Crystal record: LaAg2Au2 (Immm)

LaAg2Au2 was modelled from LaAu4 (I4/mmm; itself a constructed crystal) by replacing 50% of the Au by Ag in an ordered pattern.

We optimised the atoms and lattice with plane-wave r2SCAN in our DFT code, keeping the symmetry. For comparison we relaxed it with the hybrid HSE06 (our DFT code), PBEsol (our DFT code) and the machine-learned potential PET-OMat-S.

Computing times, on virtual CPUs of a shared Intel Xeon server
Method | k-points | One run
r2SCAN (our DFT code) | 9×9×9 | 1.8 min on 1 CPU
r2SCAN (VASP) | 9×9×9 | not given
PBEsol (our DFT code) | 9×9×9 | 51 s on 1 CPU
mBEEF (VASP) | 9×9×9 | not given
r2SCAN+SOC (our DFT code) | 9×9×9 | 2 min on 2 CPUs
HSEsol (our DFT code) | 7×7×7 | 77 s on 4 CPUs
HSE06 (our DFT code) | 7×7×7 | 53 s on 6 CPUs
PET-OMat-S | n/a | under 1 s on 1 CPU
One run is the wall time to compute the 5-atom cell from scratch, at fixed geometry with those k-points, plus any analysis of its bands, orbitals and charges, which differs between methods.

A machine-learned potential finds that this structure, once disturbed, distorts and gains at least 20 meV per atom. HSE06 tends to make a metal's bands too wide and its moments too large, so a GGA is often nearer to measurement. The density of states is a broadened average over interpolated bands, and can be 20% or more from the value at the Fermi level itself.

The crystal is orthorhombic (Immm). Its primitive cell in POSCAR format:
LaAg2Au2
1.0
-3.3152 3.3396 2.4517
3.3152 -3.3396 2.4517
3.3152 3.3396 -2.4517
La Au Ag
1 2 2
Direct
0 0 0
0.5 0.2026 0.7026
0.5 0.7974 0.2974
0.198 0.5 0.698
0.802 0.5 0.302

Property | r2SCAN | HSE06 | PBEsol | PET-OMat-S
Formation energy (eV/atom) | −0.458 | −0.426 | −0.397 | −0.443
Volume per atom (Å³) | 21.72 | 21.99 | 20.91 | 22.19
Bulk modulus (GPa) | n/a | n/a | 100 | n/a
Density of states within 0.4 eV of E_F (states/eV per atom) | 0.40 | 0.36 | 0.42 | n/a
Shear modulus (GPa) | n/a | n/a | 17 | n/a
Debye temperature from elasticity (K) | n/a | n/a | 146 | n/a

It has no band gap in r2SCAN. It has none in HSEsol or HSE06 either.

At 0 K, r2SCAN finds no imaginary vibration at the zone centre, though local-orbital vdW-DF-C09 in the program SIESTA finds it unstable, with imaginary vibration at the zone centre (down to 29i cm⁻¹).